Relaxed structures from a DFT study of interstitial H at the threading edge (a-type) dislocation in SiC (P63mc)

They can include metastable forms and reference structures, such as a clean host or a free molecule. Learned potentials proposed many of the starting structures, and made any amorphous part.

The defect in the perfect supercell (C240HSi240, charge +1), relaxed in r2SCAN:
481
Lattice="15.3883 -15.992 0 15.3883 15.992 0 0 0 10.0766" pbc="T T T"
Si 13.85 -13.321 -0.001
Si 12.311 -10.657 -0.001
Si 6.156 -5.331 -0.001
Si 24.606 -5.34 0.021
Si 4.617 -2.666 -0.001
Si 23.064 -2.656 0.002
Si 26.102 -2.546 0.045
Si 0 0.002 0
Si 3.078 0 -0.001
Si 24.608 0.031 0.001
Si 27.699 0.017 0.002
Si 23.078 2.676 -0.001
Si 26.159 2.675 0
Si 24.621 5.335 -0.001
Si 10.771 7.975 0.002
Si 13.869 7.969 0.001
Si 16.934 7.991 0
Si 20.007 7.996 -0.001
Si 12.383 10.553 0.044
Si 15.403 10.653 0.002
Si 18.47 10.66 0
Si 13.855 13.33 0.011
Si 16.928 13.326 0
C 13.85 -13.325 1.888
C 16.927 -13.327 1.887
C 12.311 -10.66 1.888
C 15.389 -10.661 1.887
C 18.467 -10.661 1.887
C 7.694 -7.995 1.888
C 10.772 -7.995 1.887
C 13.851 -7.995 1.887
C 16.929 -7.995 1.887
C 20.007 -7.995 1.886
C 6.155 -5.33 1.888
C 9.233 -5.33 1.887
C 12.311 -5.331 1.887
C 15.39 -5.331 1.887
C 18.468 -5.33 1.886
C 21.547 -5.328 1.884
C 24.633 -5.324 1.886
C 4.615 -2.666 1.888
C 7.693 -2.666 1.887
C 10.771 -2.666 1.887
C 13.849 -2.666 1.887
C 16.927 -2.666 1.887
C 20.003 -2.664 1.886
C 23.079 -2.662 1.887
C 26.151 -2.66 1.897
C -0.002 -0.001 1.888
C 3.076 0 1.888
C 6.154 -0.001 1.887
C 9.232 -0.001 1.887
C 12.31 -0.002 1.887
C 15.388 -0.001 1.887
C 18.465 0 1.887
C 21.541 0.002 1.887
C 24.618 0.006 1.888
C 27.698 0.003 1.889
C 4.617 2.665 1.887
C 7.694 2.664 1.887
C 10.771 2.663 1.887
C 13.849 2.663 1.887
C 16.927 2.663 1.887
C 20.004 2.666 1.887
C 23.081 2.669 1.887
C 26.16 2.668 1.888
C 6.157 5.331 1.886
C 9.233 5.328 1.886
C 12.311 5.327 1.887
C 15.39 5.327 1.887
C 18.466 5.33 1.887
C 21.543 5.332 1.887
C 24.621 5.333 1.888
C 7.698 7.997 1.884
C 10.773 7.99 1.887
C 13.852 7.989 1.888
C 16.928 7.994 1.888
C 20.005 7.996 1.888
C 12.311 10.651 1.896
C 15.389 10.659 1.889
C 18.466 10.661 1.888
C 13.848 13.326 1.891
C 16.925 13.326 1.889
Si 15.389 -14.213 2.519
Si 13.85 -11.546 2.519
Si 16.927 -11.549 2.518
Si 9.234 -8.882 2.519
Si 12.311 -8.882 2.519
Si 15.389 -8.883 2.518
Si 18.466 -8.885 2.518
Si 21.543 -8.887 2.517
Si 7.695 -6.218 2.519
Si 10.772 -6.218 2.518
Si 13.85 -6.218 2.518
Si 16.927 -6.219 2.518
Si 20.003 -6.22 2.517
Si 23.077 -6.223 2.514
Si 6.156 -3.554 2.519
Si 9.233 -3.554 2.518
Si 12.31 -3.554 2.518
Si 15.387 -3.554 2.518
Si 18.463 -3.554 2.518
Si 21.537 -3.552 2.518
Si 24.608 -3.547 2.525
Si 1.54 -0.888 2.52
Si 4.617 -0.889 2.519
Si 7.694 -0.89 2.518
Si 10.771 -0.89 2.518
Si 13.849 -0.89 2.518
Si 16.925 -0.889 2.518
Si 20.001 -0.887 2.518
Si 23.076 -0.881 2.52
Si 26.157 -0.868 2.528
Si 29.239 -0.884 2.522
Si 3.078 1.777 2.519
Si 6.155 1.775 2.518
Si 9.232 1.774 2.518
Si 12.31 1.773 2.518
Si 15.388 1.774 2.518
Si 18.465 1.776 2.518
Si 21.541 1.781 2.519
Si 24.619 1.787 2.52
Si 27.699 1.785 2.52
Si 4.616 4.442 2.518
Si 7.693 4.438 2.518
Si 10.772 4.436 2.518
Si 13.851 4.436 2.518
Si 16.93 4.439 2.519
Si 20.006 4.443 2.519
Si 23.082 4.447 2.519
Si 26.16 4.448 2.519
Si 9.232 7.099 2.518
Si 12.314 7.097 2.52
Si 15.395 7.099 2.52
Si 18.47 7.105 2.519
Si 21.545 7.109 2.519
Si 10.771 9.758 2.525
Si 13.865 9.759 2.527
Si 16.934 9.769 2.52
Si 20.007 9.772 2.519
Si 12.314 12.44 2.517
Si 15.393 12.437 2.522
Si 18.468 12.438 2.52
C 15.387 -14.215 4.414
C 13.85 -11.549 4.413
C 16.927 -11.55 4.413
C 9.233 -8.883 4.413
C 12.311 -8.883 4.413
C 15.389 -8.884 4.413
C 18.467 -8.884 4.412
C 21.545 -8.885 4.411
C 7.694 -6.218 4.413
C 10.772 -6.219 4.413
C 13.85 -6.219 4.413
C 16.928 -6.219 4.412
C 20.006 -6.219 4.411
C 23.081 -6.22 4.406
C 6.154 -3.554 4.413
C 9.232 -3.554 4.413
C 12.31 -3.554 4.413
C 15.388 -3.554 4.412
C 18.465 -3.554 4.412
C 21.542 -3.553 4.412
C 24.617 -3.554 4.412
C 1.537 -0.889 4.414
C 4.615 -0.889 4.413
C 7.693 -0.889 4.413
C 10.771 -0.889 4.413
C 13.849 -0.889 4.413
C 16.927 -0.889 4.412
C 20.004 -0.888 4.412
C 23.081 -0.886 4.413
C 26.158 -0.884 4.415
C 29.235 -0.889 4.416
C 3.077 1.777 4.413
C 6.155 1.776 4.413
C 9.232 1.775 4.413
C 12.31 1.775 4.413
C 15.388 1.776 4.413
C 18.466 1.776 4.413
C 21.543 1.778 4.413
C 24.62 1.78 4.413
C 27.698 1.779 4.414
C 4.617 4.442 4.412
C 7.694 4.44 4.412
C 10.772 4.44 4.412
C 13.85 4.44 4.413
C 16.928 4.44 4.413
C 20.005 4.443 4.413
C 23.082 4.444 4.413
C 26.16 4.444 4.413
C 9.233 7.105 4.412
C 12.312 7.104 4.413
C 15.39 7.104 4.413
C 18.467 7.107 4.413
C 21.544 7.108 4.413
C 10.77 9.769 4.412
C 13.852 9.768 4.415
C 16.927 9.771 4.414
C 20.004 9.773 4.413
C 12.306 12.436 4.409
C 15.386 12.437 4.416
C 18.464 12.438 4.414
Si 13.851 -13.323 5.037
Si 16.928 -13.326 5.037
Si 12.311 -10.658 5.037
Si 15.389 -10.66 5.037
Si 18.466 -10.662 5.036
Si 7.695 -7.994 5.037
Si 10.772 -7.994 5.037
Si 13.85 -7.995 5.037
Si 16.927 -7.996 5.036
Si 20.004 -7.997 5.035
Si 6.156 -5.33 5.037
Si 9.233 -5.33 5.037
Si 12.311 -5.33 5.037
Si 15.388 -5.33 5.036
Si 18.464 -5.33 5.036
Si 21.54 -5.33 5.033
Si 24.614 -5.335 5.021
Si 4.617 -2.665 5.037
Si 7.694 -2.666 5.037
Si 10.771 -2.666 5.037
Si 13.848 -2.666 5.037
Si 16.925 -2.665 5.036
Si 20 -2.664 5.035
Si 23.075 -2.661 5.034
Si 26.156 -2.66 5.026
Si 0.002 0.002 5.038
Si 3.079 0 5.037
Si 6.155 -0.001 5.037
Si 9.232 -0.002 5.037
Si 12.31 -0.003 5.037
Si 15.387 -0.002 5.037
Si 18.463 0 5.036
Si 21.539 0.004 5.036
Si 24.616 0.008 5.036
Si 27.7 0.006 5.037
Si 4.617 2.664 5.037
Si 7.694 2.662 5.036
Si 10.771 2.661 5.036
Si 13.849 2.661 5.037
Si 16.927 2.663 5.037
Si 20.003 2.667 5.037
Si 23.08 2.67 5.037
Si 26.159 2.671 5.037
Si 6.155 5.328 5.036
Si 9.232 5.324 5.035
Si 12.311 5.323 5.036
Si 15.39 5.325 5.037
Si 18.467 5.329 5.037
Si 21.543 5.333 5.037
Si 24.621 5.334 5.037
Si 7.693 7.991 5.033
Si 10.772 7.987 5.034
Si 13.853 7.987 5.036
Si 16.93 7.993 5.037
Si 20.006 7.996 5.037
Si 12.313 10.655 5.026
Si 15.393 10.659 5.037
Si 18.468 10.661 5.038
Si 13.85 13.327 5.036
Si 16.929 13.327 5.038
C 13.849 -13.326 6.926
C 16.926 -13.327 6.926
C 12.311 -10.66 6.926
C 15.389 -10.661 6.926
C 18.467 -10.661 6.925
C 7.694 -7.995 6.926
C 10.772 -7.995 6.926
C 13.85 -7.996 6.925
C 16.928 -7.996 6.925
C 20.007 -7.996 6.924
C 6.154 -5.331 6.926
C 9.233 -5.331 6.926
C 12.311 -5.331 6.925
C 15.389 -5.331 6.925
C 18.467 -5.331 6.925
C 21.545 -5.33 6.924
C 24.608 -5.339 6.911
C 4.614 -2.666 6.926
C 7.693 -2.666 6.926
C 10.771 -2.666 6.925
C 13.849 -2.666 6.925
C 16.927 -2.666 6.925
C 20.003 -2.665 6.924
C 23.079 -2.664 6.924
C 26.153 -2.665 6.919
C 3.076 -0.001 6.926
C 6.154 -0.001 6.926
C 9.232 -0.001 6.925
C 12.31 -0.002 6.925
C 15.388 -0.001 6.925
C 18.465 0 6.925
C 21.542 0.002 6.925
C 24.619 0.004 6.925
C 27.695 0.001 6.927
C 4.616 2.665 6.925
C 7.693 2.664 6.925
C 10.771 2.663 6.925
C 13.85 2.663 6.925
C 16.927 2.664 6.925
C 20.004 2.666 6.925
C 23.081 2.668 6.925
C 26.159 2.668 6.926
C 6.156 5.33 6.925
C 9.233 5.328 6.924
C 12.311 5.327 6.925
C 15.39 5.328 6.925
C 18.466 5.33 6.926
C 21.543 5.332 6.926
C 24.621 5.332 6.926
C 7.696 7.995 6.924
C 10.772 7.991 6.924
C 13.852 7.991 6.925
C 16.928 7.994 6.926
C 20.005 7.996 6.926
C 12.308 10.654 6.919
C 15.387 10.658 6.927
C 18.465 10.661 6.926
C 13.843 13.323 6.931
C 16.924 13.326 6.927
C 15.386 15.991 6.927
Si 26.14 -4.454 7.474
Si 23.077 -4.439 7.548
Si 24.611 -1.768 7.545
Si 27.695 -1.77 7.549
Si 9.233 8.877 7.548
Si 12.313 8.87 7.545
Si 13.853 11.543 7.549
Si 12.311 -12.434 7.557
Si 15.389 -12.437 7.557
Si 18.466 -12.438 7.556
Si 10.772 -9.77 7.557
Si 13.85 -9.771 7.557
Si 16.928 -9.772 7.556
Si 20.005 -9.774 7.556
Si 9.233 -7.106 7.557
Si 12.311 -7.107 7.557
Si 15.389 -7.107 7.556
Si 18.466 -7.108 7.555
Si 21.542 -7.109 7.554
Si 4.618 -4.442 7.557
Si 7.695 -4.442 7.557
Si 10.772 -4.443 7.557
Si 13.849 -4.443 7.556
Si 16.926 -4.442 7.556
Si 20.002 -4.441 7.554
Si 3.078 -1.777 7.557
Si 6.155 -1.778 7.557
Si 9.232 -1.778 7.557
Si 12.31 -1.779 7.556
Si 15.386 -1.778 7.556
Si 18.462 -1.776 7.556
Si 21.536 -1.773 7.554
Si 1.54 0.889 7.557
Si 4.617 0.888 7.557
Si 7.694 0.886 7.556
Si 10.771 0.885 7.556
Si 13.848 0.885 7.556
Si 16.925 0.887 7.556
Si 20.001 0.891 7.556
Si 23.076 0.896 7.555
Si 26.157 0.896 7.556
Si 29.239 0.892 7.556
Si 9.232 3.548 7.556
Si 12.31 3.547 7.556
Si 15.389 3.549 7.556
Si 6.155 3.552 7.556
Si 18.465 3.553 7.557
Si 21.541 3.557 7.556
Si 24.62 3.559 7.557
Si 7.694 6.215 7.554
Si 10.771 6.209 7.554
Si 13.852 6.21 7.555
Si 16.929 6.216 7.557
Si 20.005 6.22 7.557
Si 23.082 6.221 7.557
Si 15.392 8.878 7.556
Si 18.468 8.883 7.557
Si 21.544 8.885 7.557
Si 16.93 11.549 7.556
Si 15.389 14.216 7.556
H 11.762 12.127 9.337
C 21.55 -7.105 9.449
C 20.013 -4.441 9.449
C 23.107 -4.435 9.448
C 26.194 -4.424 9.405
C 21.538 -1.774 9.45
C 24.592 -1.752 9.445
C 23.074 0.898 9.45
C 7.7 6.224 9.449
C 10.771 6.212 9.45
C 13.853 6.207 9.45
C 12.317 8.846 9.445
C 9.252 8.901 9.448
C 12.311 -12.436 9.452
C 15.388 -12.438 9.451
C 18.466 -12.438 9.451
C 10.772 -9.772 9.451
C 13.85 -9.772 9.451
C 16.928 -9.773 9.451
C 20.007 -9.772 9.45
C 9.233 -7.107 9.451
C 12.312 -7.107 9.451
C 15.39 -7.107 9.451
C 18.469 -7.107 9.45
C 4.615 -4.442 9.452
C 7.694 -4.442 9.451
C 10.772 -4.443 9.451
C 13.851 -4.443 9.451
C 16.931 -4.443 9.45
C 3.074 -1.777 9.452
C 6.153 -1.778 9.451
C 9.232 -1.778 9.451
C 12.31 -1.778 9.451
C 15.388 -1.778 9.451
C 18.465 -1.777 9.45
C 27.683 -1.778 9.457
C 1.537 0.887 9.452
C 4.615 0.889 9.451
C 7.693 0.887 9.451
C 10.771 0.886 9.451
C 13.849 0.886 9.451
C 16.926 0.887 9.451
C 20.002 0.89 9.451
C 26.157 0.893 9.452
C 29.237 0.889 9.451
C 12.31 3.549 9.451
C 15.389 3.549 9.451
C 6.156 3.555 9.451
C 9.232 3.551 9.45
C 18.465 3.553 9.451
C 21.541 3.558 9.451
C 24.62 3.557 9.451
C 16.928 6.216 9.451
C 20.004 6.22 9.451
C 23.082 6.221 9.451
C 15.39 8.88 9.452
C 18.466 8.884 9.452
C 21.544 8.885 9.451
C 13.84 11.536 9.457
C 16.926 11.549 9.452
C 15.381 14.212 9.452
Si 16.927 -13.326 10.075
Si 15.389 -10.659 10.075
Si 18.466 -10.661 10.075
Si 7.695 -7.994 10.075
Si 10.773 -7.994 10.075
Si 13.85 -7.995 10.075
Si 16.927 -7.996 10.074
Si 20.005 -7.996 10.074
Si 9.233 -5.33 10.075
Si 12.311 -5.331 10.075
Si 15.389 -5.331 10.075
Si 18.468 -5.331 10.074
Si 21.546 -5.332 10.074
Si 7.694 -2.666 10.075
Si 10.771 -2.667 10.075
Si 13.848 -2.667 10.075
Si 16.925 -2.666 10.075
Si 19.999 -2.664 10.075
Si 6.154 -0.001 10.075
Si 9.232 -0.002 10.075
Si 12.31 -0.003 10.075
Si 15.387 -0.002 10.075
Si 18.463 0 10.075
Si 21.537 0.006 10.075
Si 4.616 2.666 10.075
Si 7.693 2.662 10.075
Si 10.771 2.66 10.075
Si 13.85 2.66 10.075
Si 16.928 2.662 10.075
Si 20.003 2.667 10.075
Si 6.156 5.331 10.074
Si 9.232 5.323 10.075
Si 12.312 5.321 10.075
Si 15.394 5.321 10.075
Si 18.468 5.329 10.075
Si 21.543 5.334 10.075
Si 7.695 7.997 10.074

The defect in the perfect supercell (C240HSi240, charge -1), relaxed in r2SCAN:
481
Lattice="15.3883 -15.992 0 15.3883 15.992 0 0 0 10.0766" pbc="T T T"
Si 13.849 -13.33 0
Si 16.926 -13.328 0
Si 12.309 -10.665 0
Si 15.388 -10.663 0
Si 18.466 -10.662 0
Si 10.77 -7.998 0
Si 13.849 -7.998 0
Si 16.927 -7.997 0
Si 20.006 -7.996 0
Si 6.153 -5.331 0
Si 9.231 -5.332 0
Si 12.309 -5.332 0
Si 15.388 -5.332 0
Si 18.466 -5.331 0
Si 21.545 -5.33 0
Si 24.616 -5.334 0.004
Si 4.614 -2.666 0
Si 7.692 -2.666 0
Si 10.771 -2.667 0
Si 13.848 -2.666 0
Si 16.926 -2.666 0
Si 20.005 -2.666 0
Si 26.16 -2.667 0.007
Si 3.076 -0.001 -0.001
Si 6.154 -0.001 0
Si 9.232 -0.001 0
Si 12.309 -0.001 0
Si 15.387 -0.001 0
Si 18.465 -0.001 0
Si 21.543 -0.001 -0.001
Si 27.698 0.004 0.005
Si 4.615 2.665 0
Si 7.693 2.665 0
Si 10.771 2.665 0
Si 13.848 2.665 0
Si 16.926 2.665 0
Si 20.003 2.665 0
Si 23.081 2.664 0
Si 26.158 2.662 0
Si 6.155 5.33 0
Si 9.232 5.33 0
Si 12.309 5.331 -0.001
Si 15.386 5.33 0
Si 18.463 5.33 0
Si 21.541 5.33 0
Si 24.619 5.329 0
Si 7.696 7.996 0
Si 16.923 7.996 0
Si 20.001 7.996 0.001
Si 23.08 7.995 0
Si 12.309 10.662 0.007
Si 15.391 10.658 0.005
Si 18.462 10.662 0
Si 13.847 13.325 0.007
C 13.848 -13.326 1.89
C 16.927 -13.326 1.889
C 12.309 -10.662 1.89
C 15.387 -10.661 1.889
C 18.465 -10.662 1.889
C 7.693 -7.997 1.889
C 10.771 -7.997 1.889
C 13.848 -7.997 1.889
C 16.926 -7.997 1.889
C 20.003 -7.997 1.889
C 6.155 -5.332 1.889
C 9.232 -5.332 1.889
C 12.309 -5.332 1.889
C 15.387 -5.332 1.889
C 18.464 -5.332 1.889
C 21.541 -5.332 1.89
C 24.613 -5.336 1.891
C 4.617 -2.666 1.889
C 7.694 -2.666 1.889
C 10.771 -2.667 1.889
C 13.848 -2.667 1.889
C 16.925 -2.666 1.889
C 20.002 -2.666 1.889
C 23.079 -2.666 1.886
C 26.155 -2.664 1.895
C 0 0.001 1.887
C 3.077 -0.001 1.889
C 6.154 -0.001 1.889
C 9.232 -0.001 1.889
C 12.309 -0.001 1.889
C 15.387 -0.001 1.889
C 18.464 -0.001 1.889
C 21.542 0 1.889
C 24.618 0.001 1.886
C 27.698 0.007 1.892
C 4.615 2.665 1.889
C 7.693 2.664 1.889
C 10.771 2.664 1.889
C 13.848 2.664 1.889
C 16.926 2.664 1.889
C 20.003 2.665 1.889
C 23.08 2.666 1.889
C 26.159 2.666 1.89
C 6.154 5.329 1.889
C 9.231 5.328 1.889
C 12.309 5.329 1.889
C 15.387 5.328 1.889
C 18.465 5.33 1.889
C 21.542 5.331 1.889
C 24.62 5.331 1.889
C 7.692 7.994 1.89
C 10.77 7.993 1.886
C 13.849 7.993 1.887
C 16.927 7.994 1.89
C 20.004 7.995 1.89
C 12.309 10.656 1.895
C 15.394 10.656 1.892
C 18.466 10.66 1.89
C 13.852 13.328 1.895
C 16.928 13.326 1.887
Si 15.386 -14.217 2.52
Si 13.848 -11.553 2.521
Si 16.926 -11.551 2.52
Si 9.231 -8.886 2.521
Si 12.309 -8.887 2.52
Si 15.388 -8.886 2.52
Si 18.466 -8.885 2.52
Si 21.544 -8.884 2.521
Si 7.692 -6.22 2.52
Si 10.77 -6.221 2.52
Si 13.849 -6.221 2.52
Si 16.927 -6.22 2.52
Si 20.006 -6.219 2.521
Si 23.083 -6.219 2.527
Si 6.153 -3.555 2.52
Si 9.231 -3.555 2.52
Si 12.309 -3.555 2.52
Si 15.387 -3.555 2.52
Si 18.466 -3.555 2.52
Si 21.544 -3.555 2.52
Si 24.618 -3.558 2.52
Si 1.535 -0.891 2.52
Si 4.614 -0.89 2.52
Si 7.692 -0.889 2.52
Si 10.77 -0.889 2.52
Si 13.848 -0.889 2.52
Si 16.927 -0.889 2.52
Si 20.005 -0.89 2.52
Si 23.084 -0.891 2.52
Si 26.161 -0.886 2.52
Si 29.234 -0.886 2.52
Si 3.076 1.775 2.52
Si 6.154 1.776 2.52
Si 9.232 1.776 2.52
Si 12.309 1.777 2.52
Si 15.387 1.777 2.52
Si 18.465 1.776 2.52
Si 21.543 1.775 2.52
Si 24.621 1.775 2.52
Si 27.698 1.775 2.527
Si 4.616 4.442 2.52
Si 7.693 4.442 2.52
Si 10.771 4.443 2.52
Si 13.848 4.443 2.52
Si 16.926 4.442 2.52
Si 20.003 4.442 2.52
Si 23.081 4.441 2.52
Si 26.159 4.439 2.521
Si 9.232 7.108 2.52
Si 12.309 7.109 2.52
Si 15.386 7.108 2.52
Si 18.463 7.108 2.521
Si 21.541 7.107 2.521
Si 10.767 9.772 2.52
Si 13.852 9.772 2.52
Si 16.924 9.773 2.527
Si 20.002 9.773 2.521
Si 12.309 12.437 2.524
Si 15.389 12.434 2.521
Si 18.463 12.437 2.52
C 15.388 -14.213 4.414
C 13.848 -11.55 4.416
C 16.926 -11.549 4.415
C 9.232 -8.885 4.415
C 12.309 -8.885 4.415
C 15.387 -8.885 4.415
C 18.465 -8.885 4.415
C 21.542 -8.885 4.416
C 7.693 -6.22 4.415
C 10.771 -6.22 4.415
C 13.848 -6.22 4.415
C 16.926 -6.22 4.415
C 20.003 -6.22 4.416
C 23.082 -6.22 4.42
C 6.155 -3.555 4.415
C 9.232 -3.555 4.415
C 12.309 -3.555 4.415
C 15.386 -3.555 4.415
C 18.463 -3.555 4.415
C 21.54 -3.555 4.414
C 24.613 -3.558 4.407
C 1.538 -0.889 4.415
C 4.616 -0.889 4.415
C 7.693 -0.89 4.415
C 10.771 -0.89 4.415
C 13.848 -0.89 4.415
C 16.925 -0.89 4.415
C 20.003 -0.889 4.415
C 23.081 -0.889 4.414
C 26.158 -0.881 4.407
C 29.237 -0.881 4.407
C 3.077 1.777 4.415
C 6.154 1.776 4.415
C 9.232 1.775 4.415
C 12.309 1.775 4.415
C 15.387 1.775 4.415
C 18.465 1.776 4.415
C 21.542 1.777 4.415
C 24.619 1.779 4.414
C 27.698 1.776 4.42
C 4.615 4.442 4.415
C 7.692 4.44 4.415
C 10.77 4.44 4.415
C 13.848 4.44 4.415
C 16.927 4.44 4.415
C 20.003 4.442 4.415
C 23.081 4.443 4.415
C 26.159 4.442 4.416
C 9.23 7.104 4.414
C 12.309 7.106 4.414
C 15.389 7.104 4.414
C 18.465 7.107 4.416
C 21.542 7.107 4.415
C 10.764 9.767 4.407
C 13.855 9.767 4.407
C 16.925 9.772 4.42
C 20.004 9.772 4.416
C 12.309 12.437 4.415
C 15.394 12.434 4.407
C 18.467 12.437 4.415
Si 13.846 -13.33 5.042
Si 16.925 -13.328 5.039
Si 12.309 -10.664 5.039
Si 15.386 -10.663 5.039
Si 18.465 -10.662 5.039
Si 7.692 -7.997 5.039
Si 10.771 -7.998 5.039
Si 13.848 -7.998 5.039
Si 16.926 -7.997 5.039
Si 20.005 -7.996 5.039
Si 6.152 -5.332 5.039
Si 9.231 -5.332 5.039
Si 12.309 -5.332 5.039
Si 15.388 -5.332 5.039
Si 18.466 -5.332 5.039
Si 21.546 -5.332 5.042
Si 4.614 -2.667 5.039
Si 7.692 -2.667 5.039
Si 10.771 -2.666 5.039
Si 13.848 -2.666 5.039
Si 16.926 -2.667 5.039
Si 20.005 -2.667 5.039
Si 23.083 -2.668 5.04
Si 26.148 -2.66 5.028
Si 3.074 -0.002 5.039
Si 6.153 -0.001 5.039
Si 9.231 -0.001 5.039
Si 12.309 -0.001 5.039
Si 15.388 -0.001 5.039
Si 18.466 -0.001 5.039
Si 21.545 -0.002 5.039
Si 24.623 -0.001 5.04
Si 30.772 -0.001 5.04
Si 4.614 2.664 5.039
Si 7.692 2.665 5.039
Si 10.77 2.665 5.039
Si 13.848 2.666 5.039
Si 16.927 2.665 5.039
Si 20.005 2.665 5.039
Si 23.082 2.665 5.039
Si 26.161 2.662 5.042
Si 6.154 5.331 5.039
Si 9.231 5.331 5.039
Si 12.309 5.332 5.039
Si 15.388 5.331 5.039
Si 18.465 5.331 5.039
Si 21.542 5.33 5.039
Si 24.621 5.329 5.039
Si 7.695 7.998 5.042
Si 10.769 7.998 5.04
Si 13.849 7.998 5.04
Si 16.924 7.998 5.042
Si 20.002 7.996 5.039
Si 12.309 10.648 5.028
Si 18.461 10.66 5.042
Si 13.859 13.332 5.028
Si 16.924 13.324 5.04
Si 24.627 -5.327 5.056
Si 27.698 -0.009 5.057
Si 15.38 10.665 5.057
C 15.395 -15.982 6.927
C 13.848 -13.33 6.93
C 16.929 -13.323 6.928
C 12.309 -10.663 6.928
C 15.387 -10.662 6.928
C 18.466 -10.66 6.928
C 7.693 -7.997 6.928
C 10.771 -7.997 6.928
C 13.848 -7.997 6.928
C 16.926 -7.997 6.928
C 20.005 -7.996 6.928
C 6.154 -5.331 6.928
C 9.232 -5.332 6.928
C 12.309 -5.332 6.928
C 15.387 -5.332 6.928
C 18.465 -5.331 6.928
C 21.545 -5.33 6.929
C 24.644 -5.318 6.939
C 4.62 -2.666 6.928
C 7.695 -2.667 6.928
C 10.771 -2.667 6.927
C 13.848 -2.667 6.927
C 16.924 -2.666 6.927
C 19.999 -2.666 6.927
C 23.069 -2.665 6.927
C 26.106 -2.636 6.881
C 3.079 0.001 6.928
C 6.155 -0.001 6.928
C 9.232 -0.002 6.928
C 12.309 -0.002 6.927
C 15.387 -0.002 6.927
C 18.464 -0.001 6.927
C 21.54 0.001 6.927
C 24.613 0.01 6.927
C 27.698 -0.028 6.94
C 4.616 2.665 6.928
C 7.693 2.663 6.928
C 10.77 2.663 6.927
C 13.848 2.663 6.927
C 16.926 2.663 6.927
C 20.003 2.665 6.928
C 23.078 2.669 6.927
C 26.159 2.662 6.93
C 6.155 5.33 6.928
C 9.23 5.325 6.927
C 12.309 5.327 6.928
C 15.389 5.325 6.927
C 18.464 5.33 6.928
C 21.541 5.332 6.928
C 24.62 5.33 6.928
C 7.696 7.997 6.929
C 10.765 7.984 6.927
C 13.853 7.984 6.927
C 16.923 7.997 6.93
C 20.003 7.996 6.928
C 12.309 10.6 6.881
C 15.363 10.674 6.94
C 18.462 10.662 6.93
C 16.939 13.327 6.927
C 13.901 13.357 6.881
Si 24.61 -1.772 7.545
Si 12.309 8.873 7.546
Si 15.397 14.22 7.546
Si 12.309 -12.444 7.558
Si 15.385 -12.443 7.559
Si 18.465 -12.438 7.558
Si 10.771 -9.776 7.559
Si 13.848 -9.776 7.559
Si 16.926 -9.774 7.559
Si 20.005 -9.772 7.559
Si 9.231 -7.109 7.558
Si 12.309 -7.11 7.558
Si 15.388 -7.109 7.558
Si 18.467 -7.108 7.558
Si 21.547 -7.106 7.558
Si 4.611 -4.443 7.559
Si 7.692 -4.444 7.559
Si 10.77 -4.444 7.558
Si 13.848 -4.444 7.558
Si 16.927 -4.444 7.558
Si 20.008 -4.443 7.558
Si 23.101 -4.445 7.556
Si 26.255 -4.387 7.583
Si 27.698 -1.89 7.583
Si 3.079 -1.779 7.558
Si 6.154 -1.779 7.558
Si 9.232 -1.778 7.558
Si 12.309 -1.778 7.558
Si 15.387 -1.778 7.558
Si 18.464 -1.778 7.558
Si 21.54 -1.779 7.557
Si 1.537 0.891 7.558
Si 4.615 0.888 7.558
Si 7.692 0.887 7.558
Si 10.77 0.888 7.558
Si 13.848 0.888 7.558
Si 16.927 0.887 7.558
Si 20.004 0.888 7.558
Si 23.082 0.891 7.558
Si 26.17 0.872 7.556
Si 29.225 0.872 7.556
Si 24.622 3.549 7.559
Si 6.154 3.554 7.558
Si 9.231 3.552 7.558
Si 12.309 3.554 7.558
Si 15.388 3.553 7.558
Si 18.465 3.554 7.558
Si 21.542 3.554 7.558
Si 7.695 6.222 7.559
Si 10.768 6.217 7.558
Si 13.851 6.217 7.558
Si 16.924 6.222 7.559
Si 20.002 6.22 7.559
Si 23.081 6.218 7.559
Si 9.24 8.902 7.556
Si 15.379 8.902 7.556
Si 18.46 8.886 7.558
Si 21.541 8.884 7.559
Si 16.906 11.547 7.556
Si 13.752 11.605 7.583
H 12.31 12.438 8.151
C 24.616 -1.775 9.447
C 12.309 8.879 9.448
C 15.391 14.217 9.448
C 12.309 -12.439 9.454
C 15.388 -12.437 9.454
C 18.466 -12.438 9.453
C 10.77 -9.774 9.454
C 13.848 -9.774 9.454
C 16.926 -9.773 9.453
C 20.004 -9.773 9.453
C 9.232 -7.108 9.453
C 12.309 -7.109 9.453
C 15.387 -7.108 9.453
C 18.465 -7.108 9.453
C 21.542 -7.108 9.453
C 26.143 -4.452 9.479
C 4.617 -4.443 9.454
C 7.694 -4.443 9.453
C 10.771 -4.443 9.453
C 13.848 -4.443 9.453
C 16.925 -4.443 9.453
C 20.002 -4.443 9.454
C 23.077 -4.443 9.454
C 3.08 -1.777 9.453
C 6.156 -1.778 9.453
C 9.232 -1.778 9.453
C 12.309 -1.778 9.453
C 15.386 -1.778 9.453
C 18.463 -1.778 9.453
C 21.539 -1.777 9.452
C 27.698 -1.759 9.48
C 1.54 0.89 9.453
C 4.617 0.888 9.453
C 7.693 0.887 9.453
C 10.771 0.887 9.453
C 13.848 0.887 9.453
C 16.925 0.887 9.453
C 20.002 0.888 9.453
C 23.079 0.89 9.453
C 26.157 0.891 9.454
C 29.239 0.891 9.454
C 6.155 3.553 9.453
C 9.232 3.551 9.453
C 12.309 3.551 9.453
C 15.387 3.551 9.453
C 18.464 3.553 9.453
C 21.541 3.554 9.453
C 24.619 3.555 9.454
C 7.693 6.217 9.454
C 10.77 6.215 9.453
C 13.849 6.215 9.453
C 16.926 6.217 9.454
C 20.003 6.219 9.454
C 23.081 6.219 9.454
C 9.23 8.88 9.454
C 15.389 8.88 9.454
C 18.465 8.884 9.454
C 21.542 8.884 9.454
C 13.864 11.54 9.48
C 16.93 11.549 9.454
Si 23.083 -2.666 10.073
Si 24.621 -0.003 10.073
Si 10.772 7.997 10.073
Si 13.847 7.997 10.073
Si 16.924 13.326 10.073
Si 15.386 15.989 10.073
